Relaxed surfaces of Rh12InSe13Sb10 (P3)

Miller indices refer to the conventional cell with roughly a = 8.8 Å, c = 10.8 Å. A slab's termination, or an adsorbate's site, needn't be the most stable one. Unless it was free, the lattice is the bulk crystal's, which may come from another functional.

A (10-11) slab (2 In, 24 Rh, 20 Sb and 26 Se atoms), relaxed in r2SCAN+rVV10 with the first 36 atoms held:
72
Lattice="8.7306 0 0 4.3653 13.1485 0 0 0 25.1697" pbc="T T F"
Sb 1.083 0.069 10.282
Se 8.731 3.423 10.327
Sb 5.44 4.41 10.268
Se 4.365 7.721 10.267
Sb 9.799 8.826 10.273
Se 8.731 12.113 10.274
Rh 2.115 2.355 10.988
Rh 6.576 6.636 11.02
Rh 10.915 11.037 11.005
Rh 6.673 2.298 11.069
Rh 10.917 6.604 11.065
Rh 6.585 10.999 11.06
Se 7.654 0.064 11.787
In 4.365 1.156 11.814
Se 3.301 4.418 11.793
Se 8.731 5.503 11.789
Se 7.673 8.816 11.794
Sb 4.365 9.912 11.807
Sb 1.112 2.24 13.356
Se 6.537 3.315 13.362
Sb 5.468 6.64 13.383
Se 10.906 7.703 13.377
Sb 9.828 11.041 13.379
Se 6.562 12.097 13.374
Rh 8.731 0.025 14.1
Rh 4.365 4.403 14.096
Rh 8.699 4.458 14.119
Rh 4.327 8.827 14.15
Rh 8.731 8.8 14.106
Rh 4.308 0.057 14.258
Sb 6.544 1.17 14.878
Se 3.258 2.255 14.871
Sb 2.195 5.575 14.897
Se 7.613 6.649 14.876
Sb 6.551 9.962 14.913
Se 11.975 11.025 14.899
Sb 0.919 2.282 7.214
Se 6.446 3.377 7.218
Sb 5.279 6.655 7.167
Se 10.805 7.751 7.222
Sb 9.642 11.04 7.178
Se 6.449 12.144 7.224
Rh 8.715 0.025 8.022
Rh 4.342 4.404 8.008
Rh 8.708 8.783 8.011
Rh 4.24 0.004 8.14
Rh 8.579 4.395 8.208
Rh 4.229 8.754 8.155
Se 3.175 2.251 8.639
Se 7.523 6.635 8.609
Se 11.904 11.012 8.594
Sb 6.501 1.193 8.701
Sb 2.125 5.56 8.667
Sb 6.495 9.954 8.673
Sb 1.064 0.132 16.496
Se 8.723 3.442 16.493
Sb 5.405 4.525 16.475
Se 4.32 7.729 16.521
Sb 9.751 8.925 16.528
Se 8.712 12.315 16.7
Rh 2.278 2.396 17.044
Rh 6.582 6.753 17.013
Rh 10.836 11.269 17.003
Rh 6.529 2.29 17.135
Rh 10.903 6.65 17.158
Rh 6.664 11.108 17.195
In 4.338 10.125 17.624
Se 7.571 0.177 17.928
Se 4.347 1.424 17.866
Se 3.234 4.577 17.97
Sb 8.666 5.695 17.992
Se 7.535 8.943 17.964

A (10-11) slab (2 In, 24 Rh, 20 Sb and 26 Se atoms), relaxed in r2SCAN+rVV10 with the first 36 atoms held:
72
Lattice="8.7306 0 0 4.3653 13.1485 0 0 0 25.1717" pbc="T T F"
Sb 1.097 2.24 10.282
Se 6.562 3.296 10.277
Sb 5.477 6.588 10.258
Se 10.903 7.663 10.265
Sb 9.833 10.987 10.285
Se 6.54 12.051 10.28
Rh 0 -0.001 11.009
Rh 4.365 4.373 11.003
Rh 4.333 8.806 11.021
Rh 8.731 8.751 10.999
Rh 4.327 0.026 11.052
Rh 8.673 4.404 11.161
Sb 6.551 1.162 11.816
Se 3.245 2.224 11.802
Sb 2.179 5.518 11.781
Se 7.623 6.603 11.773
Sb 6.56 9.923 11.799
Se 11.979 10.997 11.779
Sb 1.083 0.069 13.371
Se 8.731 3.423 13.416
Sb 5.44 4.41 13.356
Se 4.365 7.721 13.356
Sb 9.799 8.826 13.361
Se 8.731 12.113 13.362
Rh 2.115 2.355 14.076
Rh 6.576 6.636 14.108
Rh 6.585 10.999 14.148
Rh 10.915 11.037 14.093
Rh 6.673 2.298 14.158
Rh 10.917 6.604 14.153
Se 7.654 0.064 14.875
In 4.365 1.156 14.902
Se 3.301 4.418 14.881
Se 8.731 5.503 14.877
Se 7.673 8.816 14.882
Sb 4.365 9.912 14.896
Se 8.826 3.159 7.158
Sb 5.679 4.38 7.232
Se 4.462 7.778 7.248
Sb 9.992 8.698 7.157
Sb 5.622 13.099 7.194
Se 8.817 11.883 7.334
Rh 2.207 2.192 8.012
Rh 6.484 6.701 7.974
Rh 6.696 2.232 8.145
Rh 2.42 6.675 8.148
Rh 10.99 10.93 8.06
Rh 6.624 10.941 8.182
Se 3.367 4.384 8.576
In 8.776 5.444 8.589
Se 7.762 8.715 8.627
Se 12.11 13.139 8.617
Sb 4.43 1.059 8.677
Se 4.425 9.833 8.685
Sb 1.119 2.199 16.473
Se 6.53 3.224 16.529
Sb 5.481 6.58 16.493
Sb 9.841 10.981 16.499
Se 6.566 12.015 16.544
Se 10.907 7.63 16.555
Rh 4.313 4.302 17.018
Rh 8.693 4.498 17.019
Rh 8.677 8.701 17.02
Rh 13.053 13.078 17.016
Rh 4.331 8.8 17.141
Rh 8.677 13.145 17.253
Se 3.3 2.141 17.929
Sb 2.19 5.368 17.934
Se 7.655 6.54 17.933
Se 12.047 10.911 17.933
Sb 6.565 0.953 17.952
Sb 6.57 9.76 17.971

A (20-21) slab (3 In, 36 Rh, 30 Sb and 39 Se atoms), relaxed in r2SCAN+rVV10 with the first 45 atoms held:
108
Lattice="8.7306 0 0 4.3653 22.8043 0 0 0 26.6757" pbc="T T F"
Rh 6.576 8.899 11.148
Rh 8.731 20.24 11.148
Rh 2.187 8.881 11.2
Rh 4.333 20.299 11.155
Se 7.673 11.207 11.302
Se 11.979 22.613 11.29
Se 8.731 5.619 11.353
Sb 6.56 21.585 11.6
Se 6.562 14.794 11.933
Sb 1.083 2.378 12.219
Se 8.731 8.017 12.195
Sb 9.828 13.779 12.224
Rh 2.115 4.77 12.278
Rh 4.365 16.027 12.339
Rh 6.673 4.737 12.372
Se 4.365 1.313 12.511
Se 3.301 6.974 12.494
Rh 8.673 16.1 12.483
Se 7.623 18.382 12.476
Sb 10.91 17.34 12.778
Se 2.175 10.565 13.128
In 4.365 3.839 13.399
Sb 5.468 9.543 13.421
Sb 9.799 20.952 13.402
Rh 6.55 0.476 13.506
Rh 8.731 11.819 13.532
Rh 2.219 0.453 13.57
Rh 4.327 11.857 13.566
Se 7.654 2.782 13.669
Se 3.245 14.176 13.691
Se 4.365 19.888 13.696
Sb 6.551 13.157 13.993
Se 6.537 6.338 14.303
Sb 1.112 5.301 14.589
Sb 5.44 16.702 14.595
Sb 4.365 22.414 14.584
Rh 4.365 7.584 14.715
Rh 8.699 7.643 14.721
Rh 6.576 19.048 14.714
Rh 10.917 19.029 14.767
Se 7.613 9.958 14.856
Se 8.731 15.767 14.919
Se 7.673 21.356 14.868
Sb 2.195 8.93 15.167
Se 2.197 2.138 15.5
Se 2.053 9.174 7.199
Sb 5.116 8.075 7.451
Se 3.372 12.908 7.664
Rh 8.593 10.126 7.753
Rh 4.181 10.44 7.996
Sb 6.48 11.513 8.072
Se 6.439 4.82 8.398
Sb 0.899 3.709 8.663
Sb 5.269 14.875 8.661
Rh 4.336 6.028 8.843
Se 7.45 8.319 8.813
Se 8.777 13.99 8.817
Rh 6.329 17.298 8.753
Rh 8.567 6.038 9.035
Se 7.94 19.021 8.986
Sb 2.109 7.309 9.134
Se 2.124 0.516 9.605
Sb 9.718 22.253 9.839
Sb 9.824 10.801 9.853
Rh 10.902 13.136 9.943
In 8.592 16.421 9.874
Se 3.184 4.07 10.008
Rh 6.604 13.141 10.024
Rh 8.734 1.736 10.054
Se 3.193 15.406 10.14
Rh 4.261 1.742 10.173
Se 4.378 9.749 10.259
Sb 6.513 3.044 10.383
Se 10.925 19.045 10.717
Sb 5.449 6.558 11.04
Sb 4.369 12.295 11.015
Sb 5.422 17.97 10.98
Rh 10.858 14.926 15.706
Se 8.72 18.178 15.719
Sb 5.578 1.128 15.81
Sb 9.785 12.542 15.834
Rh 8.756 3.373 15.947
Rh 6.702 14.824 15.884
Se 3.275 5.666 15.995
Rh 4.314 3.395 16.057
Se 3.304 17.214 16.101
Se 4.374 11.415 16.164
Sb 6.545 4.628 16.312
In 4.374 14.028 16.598
Se 10.897 20.663 16.793
Rh 6.634 10.593 16.928
Rh 8.808 21.938 16.878
Sb 5.403 8.32 16.967
Sb 5.446 19.593 16.994
Rh 4.334 21.897 17.036
Rh 2.228 10.539 17.076
Se 7.58 12.95 17.227
Se 7.673 1.419 17.332
Se 8.776 7.275 17.251
Sb 2.241 0.353 17.485
Rh 2.369 6.395 18.066
Rh 6.567 6.369 18.143
Sb 8.728 9.819 18.145
Sb 1.004 4.162 18.232
Se 4.328 3.075 18.54
Se 3.287 8.765 18.455
Se 4.448 5.628 19.122
Rh 2.298 2.245 19.221

A (10-12) slab (3 In, 36 Rh, 30 Sb and 39 Se atoms), relaxed in r2SCAN+rVV10 with the first 42 atoms held:
108
Lattice="8.7306 0 0 0 18.5577 0 0 0 27.1619" pbc="T T F"
Sb 6.56 7.039 11.223
In 4.365 16.296 11.226
Se 3.248 8.058 11.562
Rh 4.365 10.342 11.553
Rh 8.692 10.353 11.603
Sb 5.462 12.697 11.614
Se 4.365 4.444 11.957
Se 2.197 13.695 11.962
Se 3.301 0.821 12.294
Rh 2.187 3.125 12.336
Rh 6.576 3.17 12.304
Sb 1.068 5.483 12.33
Se 0 1.845 12.651
Sb 2.186 11.169 12.701
Se 7.61 12.176 13.042
Rh 0 14.468 13.005
Sb 1.112 16.804 13.041
Rh 4.308 14.445 13.164
Se 0 8.582 13.427
Se 6.537 17.816 13.406
Se 7.673 4.967 13.761
Rh 2.185 7.325 13.757
Rh 6.585 7.27 13.796
Sb 5.448 9.621 13.803
Sb 4.365 5.996 14.139
Sb 6.544 15.288 14.12
Rh 4.365 0.039 14.461
Rh 8.699 0.084 14.5
Sb 5.468 2.386 14.533
Se 3.258 16.314 14.475
Se 2.175 3.39 14.883
Se 4.365 12.768 14.963
Se 3.289 9.115 15.22
Rh 6.48 11.541 15.23
Sb 1.074 13.719 15.236
Rh 2.308 11.46 15.288
Sb 2.195 0.878 15.606
In 0 10.135 15.609
Se 7.613 1.897 15.945
Rh 0 4.181 15.936
Rh 4.327 4.192 15.986
Sb 1.097 6.536 15.997
Se 6.769 14.761 7.046
Sb 1.096 0.168 7.207
Rh 8.632 16.429 7.295
Se 6.61 1.412 7.506
Rh 4.794 16.31 7.511
Se 0.079 10.189 7.661
Se 7.505 6.56 7.839
Sb 5.642 11.429 7.876
Rh 6.581 9.011 8.248
Rh 2.348 9.255 8.208
Se 4.381 7.939 8.289
Sb 6.722 17.521 8.44
Se 3.384 18.263 8.535
Rh 4.506 2.076 8.626
Sb 5.584 4.626 8.681
Rh 0.019 1.949 8.816
Se 2.142 5.415 8.945
Se 4.331 14.613 9.115
Se 3.35 11.105 9.326
Rh 6.475 13.43 9.331
Sb 1.101 15.767 9.417
Rh 2.193 13.408 9.481
Sb 8.703 12.059 9.61
Sb 2.274 2.925 9.699
Se 7.666 3.904 10.074
Rh 8.726 6.167 10.058
Rh 4.305 6.251 10.158
Sb 1.05 8.515 10.219
Se 6.516 9.558 10.543
Se 0.088 0.407 10.561
Se 7.638 15.262 10.83
Rh 2.15 17.697 10.827
Sb 5.455 1.327 10.866
Rh 6.713 17.645 10.949
Se 6.622 7.56 16.347
Se 8.71 16.908 16.376
Se 7.64 13.245 16.63
Rh 2.133 15.605 16.727
Rh 6.575 15.571 16.699
Sb 5.367 17.904 16.754
Se 4.375 14.366 17.043
Sb 6.557 5.031 17.073
Se 3.421 6.128 17.151
Rh 4.406 8.354 17.38
Sb 5.531 10.667 17.468
Rh 0.043 8.187 17.665
Se 2.145 11.565 17.82
Rh 6.479 1.33 17.983
Se 4.212 2.483 17.971
Rh 2.12 1.126 18.11
Se 3.196 17.462 18.169
Sb 0.863 3.421 18.291
Sb 8.581 0.018 18.544
Rh 1.534 5.84 18.618
Rh 8.595 12.363 18.607
Rh 4.286 12.622 18.622
Sb 2.266 9.024 18.749
Sb 0.991 14.638 18.941
Se 7.591 9.973 18.985
Se 7.192 15.701 19.156
Se 7.304 3.104 19.593
In 3.794 4.714 19.594
Rh 6.343 5.447 19.572
Se 8.383 6.664 19.685
Sb 5.315 7.814 19.74
Sb 6.465 13.186 19.834

A (10-10) slab (2 In, 24 Rh, 20 Sb and 26 Se atoms), relaxed in r2SCAN+rVV10 with the first 32 atoms held:
72
Lattice="8.7306 0 0 0 10.7572 0 0 0 28.853" pbc="T T F"
Se 7.61 5.818 11.599
Sb 1.074 8.501 11.614
Rh 4.365 3.542 12.23
Sb 2.186 4.957 12.222
Se 4.365 7.727 12.23
Se 4.365 10.269 12.23
Se 6.54 2.225 12.264
Rh 8.692 3.589 12.25
Sb 1.102 1.358 12.88
Se 7.666 9.384 12.857
Rh 6.48 7.233 13.385
Rh 2.308 7.233 13.485
Se 3.248 2.225 14.097
Sb 5.448 4.957 14.122
Sb 6.56 1.358 14.731
Rh 4.333 10.754 14.737
Se 0 4.049 14.75
In 0 6.727 14.75
Se 2.172 9.384 14.775
Rh 0 10.696 14.75
Se 3.289 5.818 15.356
Sb 5.477 8.501 15.388
Rh 2.185 3.589 15.967
Rh 6.585 3.589 16.034
Sb 1.068 1.358 16.64
Se 7.623 9.384 16.619
Sb 2.179 8.501 17.249
Se 4.365 0.452 17.271
Sb 4.365 3.13 17.271
Se 6.562 5.818 17.296
Rh 4.365 7.117 17.271
Rh 8.673 7.233 17.382
Se 4.401 3.897 7.102
Se 6.473 9.558 7.101
Sb 2.109 1.319 7.179
Rh 4.276 10.7 7.423
In 5.188 6.394 7.485
Rh 8.651 0.032 7.575
Se 7.757 5.682 7.715
Sb 1.018 8.535 7.727
Rh 6.519 3.633 8.466
Rh 2.314 3.491 8.564
Sb 5.486 1.345 9.121
Se 3.177 9.388 9.074
Sb 6.575 8.562 9.593
Sb 0.022 3.155 9.7
Se 2.208 5.839 9.683
Rh 0.016 7.137 9.661
Rh 4.334 7.268 9.789
Se 0.03 0.486 9.866
Se 3.298 2.192 10.325
Sb 5.458 4.973 10.393
Rh 6.552 10.746 11.043
Rh 2.217 10.756 10.998
Se 7.677 2.221 17.859
Sb 1.112 4.954 17.922
Rh 6.599 10.75 18.471
Rh 2.17 0.007 18.563
Se 3.242 5.821 19.226
Sb 5.431 8.514 19.264
Se 0.039 7.834 19.73
Se 8.714 10.373 19.728
Rh 0.015 3.537 19.771
Rh 4.241 3.561 19.768
Sb 6.513 4.857 19.772
Se 2.179 2.226 19.934
Sb 5.593 1.441 20.395
Se 3.273 9.404 20.474
Rh 2.032 7.244 20.774
Rh 6.927 7.091 20.942
Sb 0.321 5.424 21.535
Se 7.592 2.291 21.7
